Relaxed surfaces of Y2MoO6 (P2/c)

Miller indices refer to the conventional cell with roughly a = 7.6 Å, b = 5.3 Å, c = 11.4 Å, beta = 104.4°. A slab's termination, or an adsorbate's site, needn't be the most stable one. Unless it was free, the lattice is the bulk crystal's, which may come from another functional.

A (21-1) slab (12 Mo, 72 O and 24 Y atoms), relaxed in r2SCAN+U with the first 38 atoms held:
108
Lattice="12.5614 0 0 6.2404 11.5044 0 0 0 24.4871" pbc="T T F"
O 7.944 5.585 9.414
O 10.858 5.919 9.484
O 2.119 2.209 9.911
O 5.1 4.024 10.017
O 11.337 0.026 10.081
O 8.52 1.641 10.203
O 5.067 6.724 10.153
O 14.567 9.864 10.191
O 11.777 3.712 10.43
O 8.523 9.288 10.383
O 11.591 8.521 10.467
Y 7.38 3.662 10.629
O 11.566 11.206 10.576
Y 7.236 7.353 10.78
Mo 10.331 9.828 10.763
Mo 16.614 9.832 10.767
Y 4.234 1.795 10.941
O 15.285 5.927 10.879
Y 10.588 1.915 11.042
Y 13.912 4.075 10.973
Y 7.15 11.139 11.01
O 5.777 9.287 11.103
Mo 4.448 5.382 11.216
Mo 10.731 5.386 11.22
Y 13.826 7.861 11.203
Y 7.441 0.047 11.354
O 9.496 4.008 11.407
O 9.471 6.693 11.516
O 12.539 5.926 11.599
O 9.285 11.502 11.553
O 6.301 2.069 11.78
O 6.495 5.35 11.792
O 15.995 8.49 11.83
O 3.484 3.683 11.902
O 15.962 11.19 11.966
O 12.702 1.501 12.072
O 10.204 9.295 12.499
O 13.118 9.629 12.569
O 8.381 2.158 6.366
O 13.483 5.98 6.392
O 6.734 5.783 6.858
O 6.023 9.69 7.05
O 2.909 0.308 7.062
O 2.896 3.023 7.131
O 15.432 7.849 7.11
O 12.423 9.49 7.218
O 9.55 4.949 7.282
O 9.311 7.588 7.309
O 9.497 0 7.53
O 12.999 2.098 7.605
Mo 8.264 6.088 7.727
Mo 14.535 6.243 7.724
O 3.738 5.577 7.766
Y 5.089 7.739 7.757
Y 11.358 11.352 7.77
Y 11.638 0.105 7.906
Y 5.023 3.712 7.91
Y 8.074 9.588 7.894
Mo 8.491 1.67 7.986
Y 14.499 9.727 7.977
Mo 2.194 1.705 8.061
Y 11.615 4.011 8.234
O 7.157 0.341 8.254
Y 11.412 7.951 8.267
O 10.299 2.294 8.427
O 7.145 3.043 8.422
O 7.112 7.767 8.597
O 4.405 1.718 8.696
O 10.232 9.809 8.743
O 13.727 4.865 8.752
O 13.62 7.483 8.868
O 7.429 11.43 8.856
O 16.679 9.304 9.014
O 4.383 5.911 12.969
O 13.634 3.784 13.126
O 7.441 7.73 13.112
O 10.83 5.406 13.239
O 7.335 10.351 13.229
O 10.416 1.991 13.287
O 13.95 7.446 13.385
O 7.677 0.667 13.562
O 4.523 1.414 13.556
O 7.663 3.368 13.728
Y 9.649 7.263 13.717
Y 9.444 11.202 13.75
Mo 12.627 2.004 13.922
Mo 6.329 2.038 13.998
Y 6.562 5.486 14.006
Y 3.183 3.604 14.077
Y 12.988 5.626 14.088
Y 16.038 11.502 14.072
Y 9.704 3.862 14.211
Y 15.973 7.475 14.225
O 17.327 9.638 14.217
Mo 6.529 8.971 14.256
Mo 12.798 9.126 14.256
O 1.822 1.61 14.378
O 5.324 3.709 14.454
O 11.75 7.625 14.673
O 11.512 10.265 14.701
O 8.638 5.723 14.764
O 11.925 0.687 14.853
O 11.912 3.401 14.919
O 15.039 5.524 14.933
O 5.632 7.366 14.872
O 14.328 9.429 15.125
O 6.441 1.552 15.617
O 7.588 9.233 15.584

A (21-1) slab with H added as an adsorbate (1 H, 12 Mo, 72 O and 24 Y atoms, net moment 1 μB), relaxed in r2SCAN+U with the first 35 atoms held:
109
Lattice="12.5614 0 0 6.2404 11.5044 0 0 0 24.4871" pbc="T T F"
O 8.381 2.158 6.368
O 13.483 5.98 6.393
O 6.734 5.783 6.86
O 2.909 0.308 7.064
O 2.896 3.023 7.133
O 15.432 7.849 7.112
O 6.023 9.69 7.052
O 12.423 9.49 7.22
O 9.55 4.949 7.284
O 9.311 7.588 7.311
O 9.497 0 7.532
O 12.999 2.098 7.607
Mo 8.264 6.088 7.729
Mo 14.535 6.243 7.726
O 3.738 5.577 7.767
Y 5.089 7.739 7.759
Y 11.358 11.352 7.772
Y 11.638 0.105 7.908
Y 5.023 3.712 7.912
Y 8.074 9.588 7.895
Mo 8.491 1.67 7.987
Y 14.499 9.727 7.979
Mo 2.194 1.705 8.063
Y 11.615 4.011 8.236
O 7.157 0.341 8.256
Y 11.412 7.951 8.269
O 10.299 2.294 8.429
O 7.145 3.043 8.423
O 7.112 7.767 8.598
O 4.405 1.718 8.697
O 10.232 9.809 8.745
O 13.727 4.865 8.753
O 13.62 7.483 8.87
O 7.429 11.43 8.858
O 16.679 9.304 9.015
O 10.978 5.918 9.278
O 8.041 5.565 9.45
O 2.116 2.223 9.86
O 5.116 4.103 10.014
O 11.333 0.046 10.136
O 5.079 6.785 10.07
O 8.545 1.713 10.225
O 14.537 9.856 10.17
O 11.79 3.664 10.401
O 11.485 8.489 10.535
O 8.517 9.4 10.493
O 11.459 11.203 10.488
Y 7.401 3.639 10.635
O 15.309 6.016 10.8
Y 7.286 7.359 10.802
Mo 16.636 9.803 10.787
Y 4.243 1.89 10.904
Y 13.916 4.134 10.93
Mo 10.302 9.814 10.855
Y 10.54 1.948 11.091
Mo 10.757 5.522 11.114
Y 13.821 7.914 11.136
Y 7.13 11.244 11.066
Y 7.411 0.129 11.201
Mo 4.465 5.494 11.174
O 5.798 9.327 11.18
O 12.571 5.991 11.478
O 9.435 6.828 11.523
O 9.5 4.1 11.575
O 3.025 0.184 11.697
O 6.268 2.02 11.684
O 6.469 5.441 11.793
O 3.51 3.773 11.857
O 16.019 8.498 11.879
O 15.902 11.155 11.944
O 12.621 1.549 12.305
O 12.925 9.75 12.423
O 10.126 9.442 12.657
O 4.322 5.923 12.986
O 13.682 3.92 13.128
O 7.4 7.825 13.138
O 10.153 1.954 13.319
O 10.848 5.599 13.265
O 13.897 7.6 13.315
O 7.344 10.486 13.303
O 7.564 0.599 13.516
O 7.389 3.454 13.621
O 4.574 1.71 13.692
Y 9.636 7.355 13.701
Y 9.431 11.375 13.804
Y 9.638 3.973 13.933
Mo 6.424 1.942 13.953
Y 6.505 5.685 14.03
Y 12.932 5.772 14.006
Mo 12.66 2.1 14.067
Y 3.164 3.882 14.051
Y 16.024 11.496 14.096
Y 15.917 7.605 14.195
Mo 12.778 9.321 14.153
O 17.348 9.758 14.21
Mo 6.534 9.074 14.28
O 1.849 1.807 14.547
O 8.56 5.76 14.685
O 11.747 7.871 14.66
O 11.588 10.541 14.664
O 11.826 3.529 14.842
O 14.958 5.734 14.932
O 5.563 7.501 14.883
O 14.388 9.631 14.927
O 11.872 0.817 14.961
O 5.157 4.189 15.109
O 7.572 9.29 15.629
O 6.556 1.838 15.652
H 5.469 3.709 15.882

A (21-1) slab with H added as an adsorbate (1 H, 12 Mo, 72 O and 24 Y atoms, net moment 1 μB), relaxed in r2SCAN+U with the first 35 atoms held:
109
Lattice="12.5614 0 0 6.2404 11.5044 0 0 0 24.4871" pbc="T T F"
O 8.381 2.158 6.368
O 13.483 5.98 6.393
O 6.734 5.783 6.86
O 2.909 0.308 7.064
O 2.896 3.023 7.133
O 15.432 7.849 7.112
O 6.023 9.69 7.052
O 12.423 9.49 7.22
O 9.55 4.949 7.284
O 9.311 7.588 7.311
O 9.497 0 7.532
O 12.999 2.098 7.607
Mo 8.264 6.088 7.729
Mo 14.535 6.243 7.726
O 3.738 5.577 7.767
Y 5.089 7.739 7.759
Y 11.358 11.352 7.772
Y 11.638 0.105 7.908
Y 5.023 3.712 7.912
Y 8.074 9.588 7.895
Mo 8.491 1.67 7.987
Y 14.499 9.727 7.979
Mo 2.194 1.705 8.063
Y 11.615 4.011 8.236
O 7.157 0.341 8.256
Y 11.412 7.951 8.269
O 10.299 2.294 8.429
O 7.145 3.043 8.423
O 7.112 7.767 8.598
O 4.405 1.718 8.697
O 10.232 9.809 8.745
O 13.727 4.865 8.753
O 13.62 7.483 8.87
O 7.429 11.43 8.858
O 16.679 9.304 9.015
O 10.991 5.92 9.293
O 8.054 5.561 9.451
O 2.116 2.208 9.865
O 5.113 4.112 10.007
O 11.312 0.053 10.123
O 5.079 6.788 10.072
O 14.554 9.877 10.196
O 8.537 1.703 10.252
O 11.806 3.662 10.394
O 11.49 8.493 10.549
O 8.517 9.372 10.481
O 11.475 11.186 10.513
Y 7.394 3.622 10.658
O 15.308 6.006 10.787
Y 7.29 7.333 10.774
Mo 16.626 9.849 10.765
Y 4.245 1.845 10.909
Y 13.93 4.124 10.92
Mo 10.292 9.811 10.86
Y 7.124 11.243 11.046
Y 10.545 1.964 11.084
Mo 10.758 5.522 11.124
O 5.774 9.326 11.137
Mo 4.463 5.502 11.179
Y 13.85 7.893 11.159
Y 7.404 0.161 11.329
O 12.588 5.985 11.511
O 9.529 4.097 11.581
O 9.439 6.812 11.554
O 3.016 0.109 11.68
O 6.231 2.057 11.713
O 6.476 5.424 11.787
O 3.532 3.756 11.858
O 16.009 8.546 11.901
O 15.919 11.198 11.963
O 12.63 1.531 12.279
O 12.983 9.669 12.484
O 10.142 9.408 12.669
O 4.335 6.035 12.958
O 7.387 7.831 13.046
O 13.728 3.878 13.117
O 7.253 10.493 13.234
O 10.869 5.602 13.289
O 10.337 1.98 13.357
O 14.047 7.461 13.376
O 7.584 0.71 13.553
O 7.566 3.421 13.607
O 4.503 1.494 13.687
Y 9.643 7.358 13.745
Y 9.371 11.243 13.833
Y 3.201 3.51 14.002
Y 9.659 3.975 13.966
Y 6.489 5.536 14.001
Y 12.931 5.692 13.953
Y 9.763 0.014 14.096
Mo 12.573 2.038 14.06
Mo 6.326 2.087 14.064
Y 16.084 7.825 14.065
Mo 6.645 9.022 14.231
Mo 12.851 9.246 14.213
O 17.404 9.726 14.175
O 1.785 1.68 14.511
O 5.285 3.788 14.525
O 8.55 5.778 14.679
O 11.833 7.775 14.674
O 11.676 10.413 14.773
O 11.876 3.521 14.871
O 5.68 7.508 14.927
O 14.511 9.578 14.922
O 11.852 0.766 15.025
O 15.01 5.462 15.183
O 7.981 9.242 15.359
O 6.564 1.73 15.699
H 15.115 5.424 16.137

A (21-1) slab with H added as an adsorbate (1 H, 12 Mo, 72 O and 24 Y atoms, net moment 1 μB), relaxed in r2SCAN+U with the first 35 atoms held:
109
Lattice="12.5614 0 0 6.2404 11.5044 0 0 0 24.4871" pbc="T T F"
O 8.381 2.158 6.368
O 13.483 5.98 6.393
O 6.734 5.783 6.86
O 2.909 0.308 7.064
O 2.896 3.023 7.133
O 15.432 7.849 7.112
O 6.023 9.69 7.052
O 12.423 9.49 7.22
O 9.55 4.949 7.284
O 9.311 7.588 7.311
O 9.497 0 7.532
O 12.999 2.098 7.607
Mo 8.264 6.088 7.729
Mo 14.535 6.243 7.726
O 3.738 5.577 7.767
Y 5.089 7.739 7.759
Y 11.358 11.352 7.772
Y 11.638 0.105 7.908
Y 5.023 3.712 7.912
Y 8.074 9.588 7.895
Mo 8.491 1.67 7.987
Y 14.499 9.727 7.979
Mo 2.194 1.705 8.063
Y 11.615 4.011 8.236
O 7.157 0.341 8.256
Y 11.412 7.951 8.269
O 10.299 2.294 8.429
O 7.145 3.043 8.423
O 7.112 7.767 8.598
O 4.405 1.718 8.697
O 10.232 9.809 8.745
O 13.727 4.865 8.753
O 13.62 7.483 8.87
O 7.429 11.43 8.858
O 16.679 9.304 9.015
O 8.06 5.56 9.444
O 10.914 5.919 9.376
O 2.101 2.194 9.864
O 5.109 4.106 9.992
O 5.119 6.831 10.032
O 11.323 0.054 10.123
O 14.557 9.868 10.2
O 8.539 1.709 10.26
O 11.758 3.717 10.416
O 11.501 8.488 10.534
O 8.524 9.367 10.486
O 11.485 11.179 10.508
Y 7.345 3.628 10.658
O 15.198 5.997 10.82
Y 7.224 7.331 10.758
Mo 16.636 9.839 10.766
Y 4.251 1.86 10.907
Y 13.979 4.113 10.944
Mo 10.302 9.807 10.854
Y 7.144 11.253 11.049
Y 10.535 1.927 11.095
Y 13.889 7.877 11.149
Mo 4.445 5.539 11.166
Mo 10.775 5.483 11.152
O 5.786 9.341 11.151
Y 7.403 0.157 11.335
O 12.533 5.965 11.53
O 9.532 6.771 11.472
O 9.567 4.096 11.604
O 3.036 0.104 11.688
O 6.237 2.044 11.727
O 6.557 5.429 11.792
O 3.481 3.668 11.885
O 16.028 8.533 11.901
O 15.929 11.194 11.959
O 12.645 1.566 12.271
O 12.985 9.665 12.487
O 10.146 9.383 12.664
O 4.296 5.968 13.005
O 7.446 7.843 13.022
O 13.709 3.918 13.155
O 7.263 10.508 13.242
O 10.87 5.58 13.256
O 10.329 1.971 13.355
O 14.025 7.452 13.377
O 7.595 0.689 13.565
O 7.589 3.396 13.631
O 4.535 1.477 13.736
Y 9.65 7.357 13.757
Y 9.394 11.241 13.832
Y 3.24 3.557 13.993
Y 9.662 3.952 14.014
Y 6.491 5.511 13.971
Y 12.936 5.701 14.027
Mo 6.344 2.062 14.101
Mo 12.595 2.056 14.059
Y 16.091 7.765 14.069
Y 16.016 11.495 14.095
Mo 6.662 9.014 14.213
Mo 12.85 9.232 14.21
O 17.416 9.706 14.18
O 1.797 1.707 14.505
O 5.321 3.766 14.569
O 8.573 5.777 14.676
O 11.81 7.755 14.678
O 11.665 10.39 14.772
O 11.863 3.524 14.895
O 5.709 7.488 14.89
O 14.498 9.564 14.927
O 11.872 0.772 15.005
O 15.024 5.537 15.215
O 7.987 9.216 15.353
O 6.607 1.7 15.731
H 15.164 5.494 16.165

A (21-1) slab with H added as an adsorbate (1 H, 12 Mo, 72 O and 24 Y atoms, net moment 1 μB), relaxed in r2SCAN+U with the first 35 atoms held:
109
Lattice="12.5614 0 0 6.2404 11.5044 0 0 0 24.4871" pbc="T T F"
O 8.381 2.158 6.368
O 13.483 5.98 6.393
O 6.734 5.783 6.86
O 2.909 0.308 7.064
O 2.896 3.023 7.133
O 15.432 7.849 7.112
O 6.023 9.69 7.052
O 12.423 9.49 7.22
O 9.55 4.949 7.284
O 9.311 7.588 7.311
O 9.497 0 7.532
O 12.999 2.098 7.607
Mo 8.264 6.088 7.729
Mo 14.535 6.243 7.726
O 3.738 5.577 7.767
Y 5.089 7.739 7.759
Y 11.358 11.352 7.772
Y 11.638 0.105 7.908
Y 5.023 3.712 7.912
Y 8.074 9.588 7.895
Mo 8.491 1.67 7.987
Y 14.499 9.727 7.979
Mo 2.194 1.705 8.063
Y 11.615 4.011 8.236
O 7.157 0.341 8.256
Y 11.412 7.951 8.269
O 10.299 2.294 8.429
O 7.145 3.043 8.423
O 7.112 7.767 8.598
O 4.405 1.718 8.697
O 10.232 9.809 8.745
O 13.727 4.865 8.753
O 13.62 7.483 8.87
O 7.429 11.43 8.858
O 16.679 9.304 9.015
O 8.034 5.592 9.445
O 10.961 5.927 9.363
O 2.127 2.216 9.856
O 5.144 4.132 9.988
O 11.323 0.008 10.13
O 5.064 6.82 10.05
O 8.529 1.683 10.243
O 14.528 9.856 10.184
O 11.854 3.669 10.374
O 11.533 8.502 10.515
O 8.512 9.319 10.457
O 11.497 11.192 10.511
Y 7.447 3.691 10.62
O 15.3 6.02 10.778
Y 7.233 7.387 10.808
Mo 10.289 9.801 10.839
Mo 16.591 9.803 10.809
Y 4.158 1.805 10.91
Y 13.968 4.123 10.905
Y 10.583 1.922 11.03
Mo 4.466 5.501 11.142
Mo 10.769 5.451 11.141
Y 7.1 11.157 11.072
Y 7.44 0.079 11.246
O 9.593 4.073 11.23
Y 13.799 7.899 11.158
O 5.752 9.295 11.222
O 12.569 5.924 11.526
O 9.531 6.766 11.452
O 3.009 0.029 11.589
O 6.241 2.075 11.629
O 6.472 5.474 11.737
O 3.536 3.758 11.796
O 15.98 8.485 11.89
O 15.878 11.16 11.99
O 12.739 1.508 12.223
O 12.994 9.755 12.511
O 10.157 9.344 12.615
O 4.341 5.885 12.946
O 13.741 3.847 13.082
O 10.376 2.051 13.203
O 7.7 3.554 13.213
O 10.804 5.371 13.182
O 7.457 7.756 13.162
O 13.873 7.517 13.326
O 7.364 10.385 13.305
O 4.444 1.564 13.411
Mo 6.352 2.199 13.54
O 7.444 0.787 13.734
Y 9.644 7.216 13.692
Y 9.467 11.31 13.766
Mo 12.736 2.094 13.994
Y 3.256 3.746 13.997
Y 6.589 5.578 13.962
Y 12.953 5.644 14.015
Y 9.835 0.237 14.242
Y 15.909 7.544 14.183
Mo 12.72 9.2 14.204
Mo 6.461 9.042 14.294
O 17.301 9.752 14.273
Y 9.637 3.764 14.351
O 1.906 1.757 14.508
O 5.504 3.631 14.548
O 11.695 7.693 14.631
O 11.492 10.379 14.731
O 8.609 5.698 14.794
O 5.546 7.397 14.795
O 11.986 0.788 14.888
O 11.981 3.516 14.885
O 15.028 5.612 14.895
O 14.241 9.466 15.081
O 9.251 1.933 15.673
O 7.36 9.281 15.719
H 8.956 1.852 16.58

A (21-1) slab with H added as an adsorbate (1 H, 12 Mo, 72 O and 24 Y atoms, net moment 1 μB), relaxed in r2SCAN+U with the first 35 atoms held:
109
Lattice="12.5614 0 0 6.2404 11.5044 0 0 0 24.4871" pbc="T T F"
O 8.381 2.158 6.368
O 13.483 5.98 6.393
O 6.734 5.783 6.86
O 2.909 0.308 7.064
O 2.896 3.023 7.133
O 15.432 7.849 7.112
O 6.023 9.69 7.052
O 12.423 9.49 7.22
O 9.55 4.949 7.284
O 9.311 7.588 7.311
O 9.497 0 7.532
O 12.999 2.098 7.607
Mo 8.264 6.088 7.729
Mo 14.535 6.243 7.726
O 3.738 5.577 7.767
Y 5.089 7.739 7.759
Y 11.358 11.352 7.772
Y 11.638 0.105 7.908
Y 5.023 3.712 7.912
Y 8.074 9.588 7.895
Mo 8.491 1.67 7.987
Y 14.499 9.727 7.979
Mo 2.194 1.705 8.063
Y 11.615 4.011 8.236
O 7.157 0.341 8.256
Y 11.412 7.951 8.269
O 10.299 2.294 8.429
O 7.145 3.043 8.423
O 7.112 7.767 8.598
O 4.405 1.718 8.697
O 10.232 9.809 8.745
O 13.727 4.865 8.753
O 13.62 7.483 8.87
O 7.429 11.43 8.858
O 16.679 9.304 9.015
O 8.048 5.587 9.448
O 10.931 5.917 9.367
O 2.125 2.217 9.862
O 5.133 4.112 10.004
O 5.024 6.817 10.033
O 11.365 0.072 10.123
O 14.439 9.852 10.168
O 8.512 1.721 10.258
O 11.808 3.677 10.392
O 11.502 8.492 10.526
O 8.538 9.37 10.477
O 11.486 11.207 10.493
Y 7.437 3.704 10.623
O 15.284 5.975 10.789
Y 7.205 7.456 10.806
Mo 16.612 9.765 10.797
Y 4.195 1.834 10.878
Y 13.946 4.098 10.939
Mo 10.309 9.813 10.85
Y 10.55 1.886 11.067
Mo 4.457 5.5 11.136
Mo 10.782 5.469 11.147
Y 7.096 11.188 11.076
Y 7.437 0.083 11.247
Y 13.829 7.916 11.158
O 5.86 9.309 11.239
O 9.601 4.081 11.442
O 12.557 5.924 11.514
O 9.532 6.773 11.466
O 3.039 0.114 11.672
O 6.23 2.071 11.717
O 6.436 5.551 11.717
O 3.53 3.718 11.832
O 15.91 8.431 11.939
O 15.864 11.136 12.004
O 12.677 1.55 12.298
O 12.922 9.742 12.492
O 10.146 9.376 12.642
O 7.576 3.604 13.001
O 4.306 5.841 12.965
O 13.751 3.889 13.141
O 10.841 5.471 13.227
O 7.479 7.807 13.176
O 10.19 1.947 13.272
O 13.811 7.531 13.359
O 7.399 10.456 13.368
O 7.473 0.732 13.597
O 4.704 1.545 13.629
Mo 6.458 2.261 13.661
Y 9.664 7.272 13.709
Y 9.508 11.319 13.793
Y 6.54 5.673 13.932
Y 3.264 3.852 14.022
Y 9.729 0.043 14.121
Mo 12.738 2.078 14.062
Y 9.582 3.839 14.078
Y 12.951 5.672 14.099
Y 15.915 7.622 14.102
Mo 12.751 9.221 14.196
O 17.318 9.761 14.236
Mo 6.492 9.074 14.28
O 1.927 1.772 14.538
O 5.577 3.696 14.609
O 8.564 5.702 14.709
O 11.7 7.748 14.706
O 5.528 7.435 14.772
O 11.531 10.393 14.751
O 11.905 0.811 14.93
O 11.893 3.503 14.86
O 15.032 5.659 14.926
O 14.347 9.57 14.963
O 7.84 2.476 15.298
O 7.36 9.262 15.732
H 7.427 3.041 15.962

A (21-1) slab with H added as an adsorbate (1 H, 12 Mo, 72 O and 24 Y atoms, net moment 1 μB), relaxed in r2SCAN+U with the first 35 atoms held:
109
Lattice="12.5614 0 0 6.2404 11.5044 0 0 0 24.4871" pbc="T T F"
O 8.381 2.158 6.368
O 13.483 5.98 6.393
O 6.734 5.783 6.86
O 2.909 0.308 7.064
O 2.896 3.023 7.133
O 15.432 7.849 7.112
O 6.023 9.69 7.052
O 12.423 9.49 7.22
O 9.55 4.949 7.284
O 9.311 7.588 7.311
O 9.497 0 7.532
O 12.999 2.098 7.607
Mo 8.264 6.088 7.729
Mo 14.535 6.243 7.726
O 3.738 5.577 7.767
Y 5.089 7.739 7.759
Y 11.358 11.352 7.772
Y 11.638 0.105 7.908
Y 5.023 3.712 7.912
Y 8.074 9.588 7.895
Mo 8.491 1.67 7.987
Y 14.499 9.727 7.979
Mo 2.194 1.705 8.063
Y 11.615 4.011 8.236
O 7.157 0.341 8.256
Y 11.412 7.951 8.269
O 10.299 2.294 8.429
O 7.145 3.043 8.423
O 7.112 7.767 8.598
O 4.405 1.718 8.697
O 10.232 9.809 8.745
O 13.727 4.865 8.753
O 13.62 7.483 8.87
O 7.429 11.43 8.858
O 16.679 9.304 9.015
O 10.992 5.919 9.289
O 8.051 5.564 9.45
O 2.117 2.209 9.863
O 5.117 4.116 10.004
O 11.317 0.05 10.125
O 5.077 6.797 10.069
O 14.55 9.877 10.194
O 8.54 1.706 10.25
O 11.807 3.662 10.392
O 11.493 8.49 10.546
O 8.515 9.373 10.485
O 11.474 11.186 10.515
Y 7.396 3.626 10.66
O 15.307 6.004 10.774
Y 7.288 7.343 10.783
Mo 16.625 9.842 10.768
Y 4.244 1.847 10.907
Y 13.933 4.121 10.922
Mo 10.295 9.808 10.86
Y 7.125 11.236 11.05
Y 10.547 1.959 11.08
Mo 10.76 5.517 11.116
Mo 4.461 5.505 11.168
Y 13.845 7.897 11.152
O 5.773 9.325 11.152
Y 7.403 0.164 11.32
O 12.589 5.982 11.507
O 9.442 6.811 11.539
O 9.531 4.094 11.578
O 3.013 0.118 11.679
O 6.233 2.058 11.705
O 6.473 5.435 11.782
O 3.53 3.753 11.85
O 16.008 8.54 11.897
O 15.917 11.193 11.962
O 12.643 1.54 12.277
O 12.974 9.682 12.479
O 10.137 9.411 12.671
O 4.317 6.017 12.948
O 13.744 3.9 13.126
O 7.405 7.834 13.078
O 7.27 10.482 13.25
O 10.87 5.594 13.28
O 10.336 1.975 13.352
O 14.024 7.47 13.358
O 7.582 0.712 13.545
O 7.572 3.426 13.58
O 4.508 1.522 13.675
Y 9.644 7.347 13.721
Y 9.388 11.275 13.819
Y 12.925 5.703 13.945
Y 3.218 3.545 13.994
Y 9.664 3.968 13.965
Y 6.5 5.554 13.996
Y 9.748 0.021 14.093
Mo 12.588 2.037 14.059
Mo 6.332 2.102 14.054
Y 16.053 7.795 14.077
Mo 6.601 9.033 14.247
Mo 12.826 9.263 14.207
O 17.372 9.728 14.187
O 1.801 1.694 14.507
O 5.302 3.803 14.529
O 8.563 5.773 14.681
O 11.816 7.788 14.667
O 11.646 10.435 14.759
O 11.883 3.518 14.864
O 5.641 7.486 14.897
O 14.475 9.579 14.932
O 11.862 0.765 15.014
O 15.039 5.547 15.164
O 7.807 9.266 15.478
O 6.579 1.742 15.688
H 15.135 5.507 16.12

A (21-1) slab with H added as an adsorbate (1 H, 12 Mo, 72 O and 24 Y atoms, net moment 1 μB), relaxed in r2SCAN+U with the first 35 atoms held:
109
Lattice="12.5614 0 0 6.2404 11.5044 0 0 0 24.4871" pbc="T T F"
O 8.381 2.158 6.368
O 13.483 5.98 6.393
O 6.734 5.783 6.86
O 2.909 0.308 7.064
O 2.896 3.023 7.133
O 15.432 7.849 7.112
O 6.023 9.69 7.052
O 12.423 9.49 7.22
O 9.55 4.949 7.284
O 9.311 7.588 7.311
O 9.497 0 7.532
O 12.999 2.098 7.607
Mo 8.264 6.088 7.729
Mo 14.535 6.243 7.726
O 3.738 5.577 7.767
Y 5.089 7.739 7.759
Y 11.358 11.352 7.772
Y 11.638 0.105 7.908
Y 5.023 3.712 7.912
Y 8.074 9.588 7.895
Mo 8.491 1.67 7.987
Y 14.499 9.727 7.979
Mo 2.194 1.705 8.063
Y 11.615 4.011 8.236
O 7.157 0.341 8.256
Y 11.412 7.951 8.269
O 10.299 2.294 8.429
O 7.145 3.043 8.423
O 7.112 7.767 8.598
O 4.405 1.718 8.697
O 10.232 9.809 8.745
O 13.727 4.865 8.753
O 13.62 7.483 8.87
O 7.429 11.43 8.858
O 16.679 9.304 9.015
O 8.046 5.562 9.445
O 10.921 5.924 9.378
O 2.114 2.206 9.865
O 5.119 4.107 9.998
O 11.329 0.052 10.125
O 5.063 6.791 10.071
O 14.559 9.871 10.194
O 8.545 1.709 10.255
O 11.764 3.716 10.411
O 11.529 8.5 10.517
O 8.529 9.344 10.472
O 11.51 11.184 10.471
Y 7.374 3.613 10.663
O 15.294 5.986 10.775
Y 7.242 7.349 10.781
Mo 10.304 9.818 10.839
Mo 16.636 9.838 10.769
Y 4.254 1.817 10.909
Y 13.952 4.102 10.934
Y 10.545 1.923 11.098
O 5.788 9.318 11.127
Y 7.143 11.232 11.073
Mo 4.456 5.487 11.175
Mo 10.771 5.505 11.164
Y 13.861 7.908 11.163
Y 7.403 0.152 11.331
O 12.562 5.965 11.509
O 9.521 6.78 11.456
O 3.065 0.062 11.639
O 9.568 4.104 11.584
O 6.235 2.046 11.692
O 3.533 3.732 11.837
O 6.465 5.415 11.767
O 16.025 8.536 11.894
O 15.928 11.193 11.954
O 12.656 1.604 12.258
O 13.006 9.663 12.486
O 10.185 9.364 12.631
O 4.313 5.988 12.947
O 7.418 7.739 13.017
O 13.76 3.938 13.119
O 10.869 5.606 13.233
O 7.288 10.605 13.213
O 10.323 1.969 13.347
O 14.06 7.437 13.362
O 7.585 0.7 13.548
O 7.587 3.41 13.564
O 4.519 1.483 13.688
Y 9.586 7.417 13.81
Y 9.336 11.152 13.838
Y 3.235 3.528 13.997
Y 9.663 3.962 13.991
Y 6.513 5.564 13.997
Y 12.946 5.706 14.005
Mo 12.596 2.043 14.059
Mo 6.331 2.081 14.061
Y 16.132 7.81 14.093
Y 16.018 11.49 14.098
Mo 6.692 9.025 14.225
Mo 12.871 9.225 14.216
O 17.417 9.714 14.157
O 1.788 1.731 14.53
O 5.314 3.791 14.513
O 8.589 5.754 14.708
O 11.84 7.755 14.679
O 11.713 10.391 14.783
O 11.882 3.535 14.853
O 5.663 7.454 14.905
O 14.529 9.553 14.927
O 11.857 0.777 15.014
O 8.324 9.198 15.061
O 15.025 5.478 15.203
O 6.591 1.744 15.697
H 15.156 5.444 16.155
